Relaxed structures from a DFT study of interstitial H near the interface of SiO2 on Si(001) (model 2)

They can include metastable forms and reference structures, such as a clean host or a free molecule. Learned potentials proposed many of the starting structures, and made any amorphous part.

A periodic cell (H7O84Si167, charge +1), relaxed in r2SCAN:
258
Lattice="12.1738 0 0 0 12.1738 0 0.0833 -0.0539 29.9199" pbc="T T T"
H 0.471 8.419 0.262
O 8.247 8.245 0.512
Si 6.959 10.773 0.546
Si 4.105 5.239 0.656
H 7.251 5.662 0.672
Si 0.928 0.424 0.835
H 3.521 1.255 1.01
Si 10.01 3.116 1.022
O 3.797 6.787 1.011
Si 11.492 7.928 1.059
Si 4.897 1.788 1.184
Si 0.023 4.117 1.204
O 8.073 5.823 1.157
O 2.024 11.427 1.153
Si 10.891 11.694 1.278
Si 7.443 8.86 1.873
O 2.997 9.109 1.876
Si 6.115 0.088 2.216
Si 8.579 4.644 2.199
Si 1.11 2.348 2.302
Si 4.706 3.756 2.378
Si 12.051 6.094 2.431
Si 3.544 7.648 2.384
Si 9.875 1.248 2.455
Si 11.04 9.721 2.502
Si 2.523 10.571 2.457
Si 5.638 7.955 3.423
Si 7.916 0.671 3.627
Si 6.699 4.199 3.592
Si 9.068 9.192 3.616
Si 4.351 11.498 3.617
Si 2.933 3 3.685
Si 10.217 5.486 3.733
Si 1.796 6.688 3.695
Si 11.62 1.823 3.867
Si 0.671 10.261 3.864
Si 6.126 6.11 4.883
Si 3.665 1.16 4.982
Si 7.28 2.435 5.033
Si 2.376 4.844 5.045
Si 9.631 7.342 5.031
Si 4.97 9.682 4.963
Si 8.499 11 4.999
Si 10.939 3.689 5.108
Si 0.043 12.134 5.142
Si 1.222 8.432 5.168
Si 4.282 5.479 6.3
Si 1.887 0.575 6.428
Si 5.461 1.808 6.377
Si 9.105 3.042 6.415
Si 7.848 6.698 6.394
Si 11.495 7.883 6.423
Si 3.123 9.084 6.378
Si 6.708 10.349 6.381
Si 10.331 11.545 6.401
Si 0.587 4.279 6.461
Si 6.087 -0.013 7.739
Si 4.872 3.66 7.716
Si 3.679 7.269 7.74
Si 9.736 1.201 7.755
Si 1.235 2.414 7.764
Si 8.493 4.873 7.76
Si 12.134 6.089 7.813
Si 7.279 8.527 7.757
Si 10.931 9.725 7.771
Si 2.487 10.912 7.757
Si 7.916 0.581 9.101
Si 11.58 1.778 9.116
Si 3.055 3.045 9.112
Si 6.682 4.247 9.122
Si 1.829 6.712 9.114
Si 5.465 7.914 9.126
Si 9.105 9.116 9.119
Si 0.622 10.323 9.1
Si 4.285 11.558 9.121
Si 10.313 5.459 9.151
Si 3.662 1.202 10.482
Si 7.284 2.385 10.459
Si 10.94 3.597 10.463
Si 2.438 4.876 10.458
Si 6.097 6.097 10.473
Si 9.723 7.314 10.487
Si 1.222 8.531 10.501
Si 4.867 9.748 10.492
Si 8.526 10.944 10.483
Si 12.197 12.128 10.499
Si 9.113 2.955 11.81
Si 0.597 4.248 11.788
Si 4.272 5.481 11.815
Si 7.909 6.725 11.849
Si 6.696 10.365 11.837
Si 1.858 0.561 11.868
Si 5.479 1.789 11.861
Si 11.543 7.934 11.851
Si 3.04 9.178 11.864
Si 10.364 11.498 11.863
Si 1.249 2.436 13.135
Si 8.499 4.819 13.09
Si 12.121 6.067 13.131
Si 3.686 7.33 13.142
Si 9.712 1.13 13.206
Si 4.902 3.654 13.173
Si 7.35 8.596 13.215
Si 10.979 9.717 13.319
Si 2.43 10.94 13.344
Si 6.033 12.124 13.258
Si 11.6 1.789 14.448
Si 1.801 6.731 14.381
Si 3.081 3.034 14.498
Si 6.74 4.261 14.527
Si 10.269 5.419 14.465
Si 5.518 7.954 14.508
Si 7.87 0.513 14.594
Si 9.135 9.158 14.7
Si 4.268 11.497 14.745
Si 0.6 10.341 14.762
Si 2.541 4.975 15.695
Si 10.973 3.592 15.778
Si 6.351 6.197 15.815
Si 7.402 2.438 15.852
Si 9.401 7.106 15.87
Si 12.152 0.136 16.014
Si 3.669 1.278 15.957
Si 1.161 8.345 15.972
Si 4.86 9.566 16.111
Si 8.485 10.975 16.153
O 7.866 6.649 16.434
Si 0.607 4.481 16.956
Si 4.221 6.027 17.034
Si 11.488 7.287 17.126
Si 10.104 0.255 17.246
Si 5.567 1.982 17.197
Si 9.357 2.587 17.185
Si 1.798 0.904 17.339
Si 3.215 8.222 17.289
Si 6.745 9.952 17.544
O 12.12 5.852 17.605
O 5.309 3.323 18.084
H 2.165 11.949 18.233
O 6.034 0.843 18.251
Si 1.458 2.989 18.51
O 11.338 8.103 18.519
O 9.151 3.353 18.649
Si 4.264 4.393 18.705
O 3.023 8.546 18.896
O 2.883 3.601 19.045
Si 6.027 11.605 19.023
O 9.873 10.148 19.225
Si 7.285 8.377 19.338
O 8.834 7.815 19.406
Si 10.48 11.637 19.406
O 6.251 7.111 19.482
Si 10.235 8.621 19.555
O 4.536 11.389 19.638
O 0.47 2.885 19.794
O 12.053 11.64 19.858
O 4.878 4.926 20.107
Si 8.911 3.21 20.247
O 7.071 11.698 20.267
O 7.893 1.99 20.524
Si 2.958 8.338 20.502
Si 5.384 6.36 20.647
H 7.075 9.187 20.561
O 9.656 0.09 20.659
O 2.311 0.012 20.81
O 1.454 7.928 20.934
Si 8.123 0.473 21.031
O 10.316 2.908 20.988
O 8.248 4.512 20.958
O 4.078 7.264 20.997
O 10.961 8.596 20.992
Si 3.653 11.28 20.98
Si 11.899 2.722 21.206
O 3.269 9.738 21.234
Si 0.735 12.072 21.174
Si 12.214 7.874 21.716
O 0.136 1.268 21.779
O 11.795 6.321 21.807
O 6.326 6.013 21.933
O 4.527 11.763 22.247
O 0.178 3.797 22.31
Si 7.358 4.805 22.289
O 0.633 10.941 22.303
H 7.941 0.344 22.48
O 6.59 3.442 22.748
Si 12.081 5.238 22.954
O 0.121 8.582 23.188
O 8.289 5.225 23.561
Si 12.219 10.157 23.563
O 1.233 5.718 23.736
Si 4.566 0.06 23.782
O 4.937 1.628 23.778
O 10.707 10.68 23.837
O 10.875 5.269 24.02
Si 6.127 2.66 24.086
O 3.113 11.957 24.452
Si 9.463 4.8 24.597
O 5.689 11.46 24.64
O 7.348 1.838 24.787
O 9.558 3.189 24.782
O 8.19 10.659 24.777
O 5.61 6.394 24.936
O 6.278 8.932 24.921
O 0.957 10.452 24.88
Si 9.712 11.091 25.035
O 5.56 3.764 25.119
O 9.687 0.534 25.227
O 3.276 5.167 25.184
Si 1.682 5.344 25.224
Si 6.699 10.435 25.335
Si 8.834 1.904 25.431
Si 4.823 5.118 25.542
Si 2.372 10.97 25.485
O 1.009 3.906 25.608
Si 6.046 7.651 25.853
O 3.333 9.718 25.851
O 9.236 5.521 26.041
O 1.258 6.564 26.217
O 10.24 10.184 26.291
O 2.875 2.32 26.727
O 7.408 7.332 26.67
O 0.415 1.508 26.838
Si 1.349 2.86 26.803
O 4.878 7.941 26.936
O 2.088 11.678 26.91
O 8.717 2.163 27.025
O 6.661 10.56 26.973
H 3.607 2.792 27.132
O 4.937 5.223 27.156
Si 8.395 6.193 27.239
Si 3.736 9.024 27.263
O 12.005 8.46 27.512
Si 1.115 7.401 27.591
Si 11.144 9.834 27.555
Si 0.873 0.193 27.703
O 2.426 8.307 27.89
O 11.962 11.162 27.941
O 7.505 5.03 27.961
O 5.71 2.998 28.093
O 1.072 3.707 28.137
O 5.516 0.35 28.241
Si 5.963 4.596 28.213
O 9.384 6.933 28.32
O 4.394 10.101 28.296
Si 5.809 10.916 28.333
O 9.338 0.058 28.455
Si 8.918 1.641 28.521
O 0.945 6.291 28.772
O 9.962 9.588 28.815
Si 5.945 1.699 29.047
O 1.249 0.733 29.178
O 9.931 2.59 29.347
Si 1.336 4.776 29.297
O 7.541 1.677 29.367
Si 9.665 7.925 29.576
O 2.938 4.681 29.659
O 5.573 5.159 29.682
Si 9.331 11.112 29.658

A periodic cell (H7O84Si167, charge +1), relaxed in r2SCAN:
258
Lattice="12.1738 0 0 0 12.1738 0 0.0833 -0.0539 29.9199" pbc="T T T"
Si 9.116 6.89 0.192
H 6.868 7.237 0.379
Si 7.044 10.754 0.53
O 7.636 7.796 0.61
Si 4.144 5.267 0.679
Si 0.948 0.417 0.811
O 8.583 5.58 0.956
H 3.532 1.218 1.127
Si 10.07 3.001 1.077
O 3.974 6.828 1.084
Si 11.147 7.782 1.115
O 2.049 11.425 1.142
Si 4.918 1.743 1.227
Si 0.033 4.095 1.193
Si 10.917 11.663 1.247
O 2.988 9.102 1.876
Si 7.237 8.917 2.046
Si 6.155 0.042 2.229
Si 1.138 2.34 2.294
Si 8.741 4.56 2.253
Si 4.749 3.749 2.367
Si 3.54 7.661 2.426
Si 9.923 1.154 2.482
Si 12.04 6.054 2.451
Si 10.987 9.687 2.467
Si 2.513 10.565 2.453
Si 6.74 4.261 3.544
Si 7.936 0.66 3.642
Si 5.55 8.01 3.577
Si 9.045 9.167 3.629
Si 4.348 11.496 3.624
Si 2.96 3.008 3.677
Si 1.787 6.673 3.691
Si 10.276 5.441 3.829
Si 0.641 10.222 3.833
Si 11.653 1.81 3.873
Si 6.138 6.112 4.917
Si 3.676 1.168 4.979
Si 7.309 2.47 5.005
Si 2.387 4.838 5.047
Si 8.482 10.987 5.022
Si 9.638 7.326 5.057
Si 4.922 9.74 5.06
Si 0.048 12.105 5.131
Si 10.977 3.643 5.167
Si 1.218 8.423 5.166
Si 4.283 5.477 6.315
Si 1.894 0.56 6.423
Si 5.484 1.825 6.36
Si 9.114 3.027 6.435
Si 7.857 6.696 6.424
Si 11.503 7.881 6.439
Si 3.087 9.088 6.423
Si 6.707 10.36 6.427
Si 10.337 11.528 6.405
Si 0.621 4.266 6.491
Si 4.879 3.655 7.724
Si 6.096 0.014 7.755
Si 9.736 1.183 7.767
Si 1.251 2.394 7.778
Si 8.503 4.863 7.779
Si 12.142 6.081 7.825
Si 3.677 7.266 7.758
Si 7.28 8.526 7.783
Si 10.938 9.721 7.788
Si 2.477 10.92 7.787
Si 7.923 0.58 9.124
Si 11.584 1.769 9.123
Si 3.067 3.032 9.125
Si 6.686 4.244 9.134
Si 1.831 6.707 9.132
Si 5.463 7.911 9.144
Si 9.111 9.114 9.136
Si 0.618 10.327 9.125
Si 4.291 11.565 9.132
Si 10.321 5.454 9.165
Si 3.668 1.198 10.503
Si 7.289 2.386 10.477
Si 10.944 3.59 10.472
Si 2.441 4.867 10.467
Si 6.099 6.093 10.486
Si 9.728 7.31 10.501
Si 1.225 8.529 10.516
Si 4.87 9.751 10.502
Si 8.527 10.94 10.501
Si 12.193 12.128 10.521
Si 9.118 2.955 11.824
Si 0.601 4.241 11.798
Si 4.273 5.475 11.826
Si 1.859 0.559 11.884
Si 5.485 1.785 11.877
Si 7.912 6.723 11.861
Si 11.546 7.931 11.864
Si 3.043 9.179 11.876
Si 6.697 10.361 11.853
Si 10.363 11.497 11.882
Si 1.25 2.433 13.149
Si 8.502 4.819 13.102
Si 12.123 6.062 13.139
Si 3.687 7.328 13.15
Si 9.711 1.129 13.221
Si 4.903 3.651 13.185
Si 7.352 8.592 13.23
Si 10.98 9.714 13.332
Si 6.035 12.12 13.273
Si 2.43 10.937 13.358
Si 1.801 6.729 14.387
Si 11.599 1.786 14.459
Si 3.083 3.03 14.509
Si 6.742 4.26 14.536
Si 10.272 5.419 14.475
Si 5.518 7.95 14.519
Si 7.871 0.51 14.608
Si 9.137 9.157 14.715
Si 0.599 10.338 14.775
Si 4.269 11.493 14.758
Si 2.543 4.973 15.699
Si 10.971 3.592 15.786
Si 6.352 6.194 15.826
Si 7.4 2.438 15.859
Si 9.403 7.104 15.883
Si 12.149 0.135 16.025
Si 3.668 1.273 15.97
Si 1.158 8.34 15.981
Si 4.861 9.561 16.122
Si 8.488 10.975 16.167
O 7.868 6.644 16.443
Si 0.611 4.473 16.958
Si 4.221 6.022 17.041
Si 11.487 7.279 17.141
Si 5.567 1.979 17.206
Si 9.352 2.593 17.194
Si 10.102 0.265 17.258
Si 1.796 0.896 17.349
Si 3.212 8.216 17.296
O 12.125 5.844 17.609
Si 6.748 9.945 17.55
O 5.308 3.319 18.093
H 2.163 11.935 18.235
O 6.041 0.838 18.253
Si 1.454 2.982 18.514
O 11.336 8.078 18.541
O 9.137 3.361 18.654
Si 4.26 4.387 18.711
O 3.006 8.532 18.899
O 2.88 3.592 19.047
Si 6.026 11.598 19.023
O 9.889 10.155 19.188
O 8.832 7.83 19.429
Si 7.278 8.375 19.355
Si 10.483 11.644 19.416
O 6.251 7.105 19.495
Si 10.236 8.635 19.562
O 4.529 11.375 19.617
O 0.458 2.892 19.791
O 12.055 11.657 19.87
O 4.867 4.924 20.111
Si 8.899 3.202 20.252
O 7.063 11.686 20.271
O 7.885 1.976 20.514
Si 2.943 8.333 20.507
H 7.055 9.188 20.573
O 9.646 0.068 20.672
Si 5.374 6.357 20.656
O 2.325 0.028 20.802
O 1.443 7.918 20.945
Si 8.114 0.463 21.037
O 10.305 2.885 20.981
O 8.236 4.499 20.972
O 4.07 7.265 21.001
O 10.965 8.653 20.995
Si 3.655 11.276 20.969
Si 11.89 2.729 21.207
O 3.252 9.74 21.223
Si 0.751 12.086 21.182
Si 12.198 7.897 21.723
O 0.153 1.285 21.786
O 11.729 6.354 21.788
O 6.307 6 21.942
O 4.557 11.739 22.222
O 0.146 3.829 22.293
Si 7.337 4.79 22.3
O 0.671 10.952 22.306
H 7.926 0.345 22.485
O 6.581 3.421 22.757
Si 12.028 5.27 22.932
O 0.117 8.602 23.192
O 8.254 5.223 23.575
Si 12.229 10.181 23.564
O 1.169 5.778 23.706
Si 4.592 0.015 23.764
O 4.958 1.581 23.772
O 10.718 10.731 23.788
O 10.833 5.289 24.006
Si 6.117 2.64 24.097
O 3.136 11.91 24.417
Si 9.44 4.778 24.587
O 5.701 11.395 24.622
O 9.558 3.166 24.715
O 7.337 1.84 24.824
O 8.207 10.646 24.761
O 0.963 10.468 24.885
O 3.249 5.209 25.02
O 5.621 6.35 24.968
O 6.335 8.876 24.957
Si 9.73 11.091 25.013
O 5.513 3.738 25.113
O 9.678 0.532 25.229
Si 1.663 5.402 25.178
Si 6.728 10.396 25.335
Si 8.842 1.907 25.426
Si 4.755 5.092 25.504
Si 2.386 10.969 25.485
O 0.979 3.984 25.614
Si 6.055 7.603 25.886
O 3.325 9.707 25.879
O 9.217 5.449 26.057
O 1.295 6.626 26.183
O 10.297 10.175 26.223
O 2.934 2.436 26.504
O 7.384 7.241 26.746
O 0.463 1.565 26.823
Si 1.407 2.906 26.75
O 4.874 7.914 26.948
O 2.149 11.742 26.885
O 8.773 2.229 27.011
O 6.675 10.541 26.973
H 3.645 2.618 27.127
O 4.737 5.168 27.126
Si 8.284 6.001 27.244
Si 3.736 9.001 27.282
O 12.026 8.506 27.491
Si 1.103 7.434 27.571
Si 11.133 9.876 27.557
Si 0.905 0.231 27.665
O 7.319 4.799 27.76
O 2.434 8.297 27.931
O 11.995 11.219 27.852
O 5.419 2.932 28.119
O 1.237 3.687 28.144
Si 5.779 4.516 28.154
O 5.512 0.3 28.266
O 4.42 10.058 28.322
Si 5.831 10.872 28.339
O 9.272 0.145 28.488
Si 8.877 1.718 28.521
O 9.152 6.563 28.518
O 0.92 6.282 28.72
O 10.009 9.775 28.759
Si 5.869 1.674 29.053
O 1.281 0.742 29.162
O 7.463 1.825 29.295
Si 1.341 4.799 29.285
O 9.882 2.642 29.388
O 5.538 5.186 29.611
Si 9.413 11.093 29.573
O 2.905 4.786 29.773
H 12.097 8.103 29.909

A periodic cell (H7O84Si167, charge -1), relaxed in r2SCAN:
258
Lattice="12.1738 0 0 0 12.1738 0 0.0833 -0.0539 29.9199" pbc="T T T"
H 12.114 8.177 0.05
Si 9.066 6.946 0.218
Si 7.03 10.763 0.548
Si 4.08 5.265 0.62
O 7.855 7.944 0.651
Si 0.938 0.407 0.814
O 8.595 5.58 0.944
O 3.791 6.822 0.987
H 3.577 1.286 1.138
Si 10.077 3.012 1.081
Si 11.165 7.75 1.094
O 2.044 11.418 1.129
Si 0.044 4.099 1.221
Si 4.933 1.903 1.286
Si 10.91 11.643 1.256
Si 7.316 8.848 1.936
O 2.987 9.097 1.883
Si 6.128 0.107 2.179
Si 8.755 4.579 2.237
Si 1.131 2.322 2.299
Si 3.54 7.627 2.39
Si 2.522 10.562 2.443
Si 9.913 1.151 2.474
Si 4.656 4.027 2.506
Si 12.067 6.069 2.469
Si 10.997 9.654 2.463
H 4.34 5.408 3.391
Si 6.782 4.252 3.528
Si 5.588 7.989 3.478
Si 7.919 0.647 3.62
Si 9.036 9.178 3.617
Si 4.362 11.504 3.592
Si 2.934 2.984 3.682
Si 1.808 6.676 3.703
Si 10.285 5.455 3.819
Si 0.643 10.224 3.821
Si 11.637 1.81 3.867
Si 6.113 6.109 4.859
Si 3.679 1.157 4.963
Si 7.327 2.467 4.98
Si 2.389 4.835 5.045
Si 9.637 7.341 5.044
Si 4.946 9.711 4.983
Si 8.494 10.986 5.006
Si 0.05 12.106 5.12
Si 10.974 3.651 5.16
Si 1.22 8.428 5.16
Si 5.493 1.828 6.335
Si 4.294 5.475 6.292
Si 1.9 0.558 6.409
Si 9.115 3.025 6.427
Si 7.838 6.693 6.384
Si 11.502 7.882 6.427
Si 3.112 9.087 6.386
Si 6.704 10.35 6.389
Si 10.337 11.534 6.395
Si 0.622 4.268 6.483
Si 6.097 0.007 7.723
Si 4.883 3.658 7.705
Si 3.684 7.262 7.735
Si 9.745 1.186 7.76
Si 1.252 2.392 7.765
Si 8.501 4.873 7.753
Si 12.14 6.082 7.814
Si 7.284 8.521 7.754
Si 10.938 9.723 7.775
Si 2.487 10.91 7.762
Si 7.921 0.576 9.102
Si 11.591 1.768 9.115
Si 3.072 3.03 9.106
Si 6.69 4.244 9.114
Si 10.316 5.455 9.149
Si 1.835 6.71 9.111
Si 5.468 7.913 9.12
Si 9.107 9.115 9.117
Si 0.625 10.324 9.105
Si 4.296 11.565 9.11
Si 2.444 4.867 10.446
Si 3.671 1.196 10.483
Si 7.292 2.384 10.456
Si 10.947 3.592 10.456
Si 6.101 6.094 10.465
Si 9.725 7.311 10.484
Si 1.227 8.527 10.499
Si 4.874 9.751 10.483
Si 8.528 10.94 10.485
Si 12.2 12.123 10.506
Si 9.12 2.953 11.806
Si 0.604 4.242 11.78
Si 4.276 5.476 11.807
Si 7.91 6.723 11.846
Si 11.545 7.932 11.847
Si 6.698 10.361 11.838
Si 1.865 0.556 11.868
Si 5.488 1.784 11.859
Si 3.046 9.179 11.858
Si 10.366 11.495 11.865
Si 1.252 2.433 13.131
Si 8.503 4.817 13.085
Si 12.125 6.063 13.122
Si 3.689 7.328 13.134
Si 9.715 1.128 13.204
Si 4.906 3.65 13.167
Si 7.352 8.593 13.216
Si 10.981 9.713 13.318
Si 2.434 10.936 13.344
Si 6.037 12.12 13.259
Si 11.602 1.786 14.444
Si 1.802 6.73 14.372
Si 3.084 3.03 14.491
Si 6.743 4.258 14.521
Si 10.273 5.42 14.459
Si 5.518 7.95 14.507
Si 7.874 0.51 14.593
Si 9.138 9.155 14.702
Si 4.27 11.492 14.746
Si 0.601 10.337 14.761
Si 2.542 4.972 15.684
Si 7.401 2.436 15.848
Si 10.973 3.592 15.769
Si 6.355 6.193 15.809
Si 9.404 7.103 15.868
Si 12.151 0.136 16.012
Si 3.668 1.275 15.955
Si 1.159 8.339 15.968
Si 4.86 9.559 16.113
Si 8.491 10.976 16.154
O 7.869 6.643 16.436
Si 0.611 4.473 16.943
Si 4.223 6.021 17.023
Si 11.488 7.277 17.126
Si 10.102 0.269 17.247
Si 5.566 1.977 17.191
Si 9.354 2.598 17.178
Si 1.796 0.9 17.338
Si 3.21 8.211 17.286
Si 6.75 9.946 17.54
O 12.126 5.843 17.6
O 5.313 3.318 18.081
O 6.023 0.836 18.248
H 2.164 11.945 18.23
Si 1.456 2.987 18.503
O 11.339 8.072 18.531
O 9.144 3.375 18.637
Si 4.264 4.39 18.692
O 2.998 8.515 18.895
O 2.886 3.594 19.033
Si 6.021 11.594 19.015
O 9.901 10.155 19.176
Si 7.282 8.38 19.347
O 8.836 7.835 19.426
Si 10.485 11.649 19.404
O 6.257 7.108 19.492
Si 10.244 8.635 19.553
O 4.528 11.36 19.614
O 0.471 2.908 19.79
O 12.056 11.668 19.862
O 4.871 4.924 20.094
Si 8.905 3.206 20.234
O 7.059 11.691 20.263
O 7.891 1.976 20.481
Si 2.939 8.319 20.503
Si 5.38 6.351 20.649
H 7.058 9.191 20.566
O 9.642 0.061 20.663
O 2.326 0.02 20.797
O 1.442 7.899 20.949
Si 8.112 0.469 21.023
O 10.31 2.873 20.958
O 8.25 4.5 20.964
O 4.075 7.258 20.994
O 10.974 8.655 20.985
Si 3.654 11.264 20.968
Si 11.894 2.736 21.201
O 3.242 9.729 21.214
Si 0.751 12.088 21.177
Si 12.196 7.896 21.73
O 0.164 1.293 21.777
O 11.711 6.358 21.8
O 6.314 5.986 21.93
O 4.556 11.72 22.218
O 0.13 3.838 22.291
Si 7.35 4.781 22.299
O 0.66 10.954 22.297
H 7.923 0.365 22.472
O 6.607 3.4 22.732
Si 12.015 5.274 22.949
O 0.115 8.613 23.19
O 8.258 5.222 23.571
Si 12.225 10.192 23.569
O 4.971 1.572 23.738
O 1.16 5.784 23.705
Si 4.6 0.007 23.763
O 10.714 10.74 23.786
O 10.822 5.289 24.019
Si 6.125 2.633 24.082
O 3.142 11.914 24.412
Si 9.427 4.786 24.615
O 5.711 11.392 24.611
O 9.546 3.172 24.724
O 7.337 1.838 24.818
O 8.205 10.648 24.764
O 0.971 10.483 24.874
O 3.255 5.224 24.985
O 5.626 6.354 24.952
O 6.332 8.88 24.961
Si 9.727 11.094 25.023
O 5.504 3.746 25.057
O 9.676 0.537 25.22
Si 1.671 5.4 25.177
Si 8.837 1.909 25.443
Si 6.728 10.396 25.355
Si 4.758 5.096 25.487
Si 2.395 10.975 25.492
O 0.999 3.968 25.582
Si 6.055 7.599 25.89
O 3.325 9.708 25.873
O 9.202 5.462 26.069
O 1.296 6.615 26.184
O 10.304 10.174 26.216
O 2.922 2.495 26.594
O 7.384 7.245 26.735
O 0.464 1.547 26.793
Si 1.372 2.915 26.768
O 4.853 7.901 26.927
O 2.162 11.755 26.883
O 8.77 2.224 27.02
O 6.668 10.557 26.979
O 4.74 5.146 27.098
H 3.615 2.644 27.248
Si 8.278 6.016 27.283
Si 3.736 8.999 27.285
O 12.017 8.5 27.471
Si 1.092 7.43 27.577
Si 11.128 9.872 27.565
Si 0.907 0.23 27.665
O 7.307 4.798 27.745
O 12.012 11.205 27.829
O 2.422 8.303 27.916
O 5.435 2.906 28.09
O 1.055 3.7 28.126
Si 5.771 4.496 28.149
O 5.497 0.303 28.284
O 4.422 10.055 28.312
Si 5.833 10.882 28.37
O 9.291 0.149 28.487
Si 8.87 1.716 28.54
O 9.156 6.575 28.527
O 0.902 6.282 28.716
O 10.008 9.786 28.753
Si 5.846 1.677 29.099
O 1.266 0.746 29.159
O 7.457 1.81 29.3
Si 1.303 4.788 29.279
O 9.881 2.648 29.39
O 2.893 4.716 29.64
O 5.487 5.152 29.584
Si 9.39 11.092 29.583
